Relaxed surfaces of MgCu2In2S5 (C2221)

Miller indices refer to the conventional cell with roughly a = 27.9 Å, b = 5.6 Å, c = 5.6 Å. A slab's termination, or an adsorbate's site, needn't be the most stable one. Unless it was free, the lattice is the bulk crystal's, which may come from another functional.

A (011) slab (24 Cu, 24 In, 12 Mg and 60 S atoms), relaxed in r2SCAN:
120
Lattice="7.8573 0 0 0 27.855 0 0 0 24.3863" pbc="T T F"
S 2.236 2.599 7.08
S 1.898 8.504 7.097
S 6.061 8.453 7.086
S 5.652 14.008 7.071
S 1.903 19.459 7.068
S 5.863 2.715 7.207
S 1.997 14.064 7.174
S 5.82 19.483 7.207
S 6.083 25.001 7.173
S 1.863 25.065 7.297
In 3.994 9.519 7.686
Mg 3.794 20.641 7.693
Mg 7.855 20.614 7.691
In 0.212 3.625 7.764
Cu 3.964 3.753 7.816
Cu 0.038 9.519 7.772
In 7.678 15.025 7.778
Cu 3.894 15.087 7.841
In 4.054 26.008 7.873
Cu 7.826 26.119 7.927
Mg 1.966 7.035 9.035
Mg 5.98 6.99 9.021
Cu 5.936 12.854 9.012
Cu 1.938 1.536 9.071
S 3.961 5.599 9.109
S 7.743 11.332 9.104
Cu 1.904 18.399 9.074
S 0.103 0.064 9.248
In 2.016 12.63 9.184
S 3.698 16.844 9.215
Cu 5.81 23.9 9.155
In 5.82 1.362 9.281
S 0.061 5.547 9.283
S 4.132 11.346 9.314
In 5.815 18.129 9.265
S 3.962 22.415 9.338
S 3.739 0.029 9.432
S 0.097 16.871 9.383
S 7.624 22.357 9.354
In 1.827 23.702 9.357
S 5.834 8.426 11.048
S 5.972 14.046 11.043
S 1.881 2.812 11.05
S 2.07 8.469 11.057
Cu 3.967 9.821 11.056
In 0.007 9.86 11.116
S 1.906 19.55 11.132
Cu 0.006 4.179 11.179
In 3.935 4.226 11.197
In 3.875 15.398 11.238
Cu 7.855 15.413 11.184
S 5.755 25.128 11.166
S 5.99 2.819 11.309
S 1.827 13.981 11.289
Mg 3.871 20.99 11.341
Cu 3.864 26.479 11.277
In 7.822 26.525 11.322
S 5.811 19.506 11.358
Mg 7.774 20.947 11.355
S 2.007 25.094 11.426
S 0.03 5.579 13.028
Mg 5.923 7.02 13.031
Mg 1.969 7.063 13.046
S 3.834 11.166 12.96
S 4.013 0.054 13.097
In 1.965 1.47 13.148
Cu 1.976 12.551 13.109
In 5.876 12.598 13.065
S 7.708 16.746 13.077
Cu 5.843 1.485 13.203
S 0.086 11.2 13.22
Cu 5.834 18.107 13.207
In 1.905 18.154 13.189
S 7.725 0.118 13.344
S 3.934 5.622 13.255
S 3.959 16.739 13.336
S 0.007 22.354 13.338
S 3.77 22.397 13.33
Cu 1.873 23.748 13.33
In 5.833 23.787 13.271
S 5.744 2.944 15.004
S 6.074 8.43 15.032
S 1.878 8.488 15.048
In 4.013 9.775 15.029
S 2.101 13.956 14.954
In 0.026 4.201 15.121
S 5.738 13.991 15.139
In 0.021 15.289 15.106
S 5.779 19.474 15.103
S 1.709 25.274 15.072
S 2.142 2.916 15.172
Cu 0.031 9.972 15.231
In 3.824 26.558 15.203
Cu 3.937 4.471 15.312
Cu 3.902 15.464 15.316
S 1.879 19.527 15.277
S 5.955 25.259 15.282
Mg 7.718 20.917 15.366
Mg 3.874 20.963 15.351
Cu 7.761 26.782 15.374
Cu 1.946 1.159 16.545
In 1.787 12.081 16.513
Cu 5.872 12.192 16.459
In 6.02 1.097 16.608
In 5.628 17.553 16.622
Cu 1.876 17.68 16.57
Cu 5.802 23.446 16.614
Mg 2.046 6.713 16.693
Mg 5.842 6.686 16.695
In 1.846 23.447 16.701
S 3.978 11.138 17.09
S 3.843 0.137 17.213
S 0.021 5.555 17.179
S 7.615 11.074 17.213
S 7.835 16.642 17.179
S 0.188 0.08 17.316
S 3.937 5.531 17.318
S 3.605 16.526 17.307
S 3.943 22.432 17.29
S 7.637 22.381 17.3

A (401) slab (12 Cu, 12 In, 6 Mg and 30 S atoms), relaxed in r2SCAN with the first 22 atoms held:
60
Lattice="5.5642 0 0 -2.7821 17.8068 0 0 0 27.2514" pbc="T T F"
S 1.387 7.445 11.403
Cu 2.782 9.289 11.509
S 1.547 11.234 11.733
Cu 2.782 13.18 11.956
S 1.387 15.024 12.062
In 2.782 17.054 12.416
S 4.107 1.241 12.681
Mg 0 3.193 12.819
S 4.239 5.228 13.052
Cu 0 7.125 13.233
S -1.387 8.98 13.33
In 0 11.021 13.676
S -1.547 12.963 13.902
In 0 14.905 14.128
S -1.387 16.945 14.474
Cu 2.782 0.993 14.571
S 1.457 2.891 14.753
Mg 2.782 4.925 14.986
S 1.325 6.878 15.123
In 2.782 8.871 15.389
S 1.387 10.901 15.742
Cu 2.782 12.746 15.848
S 1.356 7.863 7.135
S 1.407 11.591 7.765
Cu 2.805 6.546 7.956
Cu 2.375 9.588 8.111
S 1.232 15.62 8.096
S 4.063 1.698 8.497
In 2.409 13.626 8.645
Mg 2.498 17.536 8.778
S 4.286 5.439 9.035
In 0.13 7.534 9.224
Cu -0.336 3.316 9.38
S 4.043 9.42 9.593
In -0.028 11.354 9.782
Cu 0.151 15.381 10.113
S -1.277 13.502 10.189
S -1.309 17.209 10.411
Mg 2.837 1.478 10.53
S 1.353 3.416 10.808
In 2.791 5.437 11.053
S 1.512 14.682 16.081
S 4.282 0.67 16.338
Cu 2.845 16.557 16.336
In -0.029 2.823 16.757
S 4.073 4.759 17.025
Mg 0.061 6.661 17.266
S -1.304 8.715 17.386
S -1.306 12.402 17.62
Cu 0.144 10.548 17.7
In 2.426 0.583 17.895
In -0.026 14.526 18.092
S -1.619 16.395 18.344
Cu 2.305 4.575 18.415
S 1.373 2.574 18.793
Mg 2.524 8.336 19.023
In 2.371 12.263 19.18
S 1.32 6.351 19.258
S 1.239 10.232 19.695
S 1.43 14.29 20.017

A (111) slab (12 Cu, 12 In, 6 Mg and 30 S atoms), relaxed in r2SCAN with the first 20 atoms held:
60
Lattice="7.8573 0 0 1.9702 14.0653 0 0 0 25.5428" pbc="T T F"
S 5.98 12.709 11.06
S 1.831 12.678 11.278
In 3.905 14.058 11.361
Cu 7.834 14.062 11.362
S 7.83 4.107 11.85
S 3.897 4.081 12.03
Mg 1.935 5.526 12.142
Mg 5.864 5.522 12.141
S 3.793 9.703 12.617
S 7.935 9.672 12.84
Cu 1.935 11.051 12.921
In 5.864 11.055 12.922
S 5.746 1.101 13.393
S 2.041 1.071 13.605
In 7.822 2.44 13.69
Cu 3.894 2.462 13.693
S 1.838 6.679 14.29
S 5.949 6.68 14.286
Cu 7.822 8.037 14.48
In 3.894 8.059 14.483
S 5.671 13.167 7.245
S 2.031 13.216 7.254
S 7.831 4.579 7.821
S 3.908 4.625 7.924
In 5.765 0.014 7.981
Cu 1.921 0.121 8.033
Mg 1.871 5.712 8.524
Mg 5.939 5.72 8.525
S 7.764 10.276 8.738
S 4.116 10.13 8.878
Cu 5.847 11.604 8.918
In 2.098 11.434 9.021
S 1.776 1.728 9.575
Cu 7.82 3.242 9.654
S 6.013 1.696 9.77
In 3.901 2.996 9.769
S 2.038 7.243 10.394
S 5.788 7.229 10.405
In 7.831 8.649 10.544
Cu 3.907 8.659 10.538
S 2.122 12.143 14.909
S 5.755 12.217 15.131
In 7.933 13.47 15.211
Cu 3.85 13.635 15.365
S 3.845 3.553 15.734
S 7.797 3.566 15.913
Mg 1.93 4.993 16.115
Mg 5.793 4.964 16.101
Cu 5.858 10.266 16.216
S 7.815 9.285 16.461
S 4.005 9.173 16.733
In 3.684 1.458 17.005
Cu 7.773 1.578 16.973
In 2.017 10.819 17.117
S 1.652 0.333 17.513
S 5.883 0.47 17.457
Cu 3.874 7.193 17.754
In 7.781 7.249 17.797
S 1.997 6.117 18.269
S 5.735 6.076 18.258
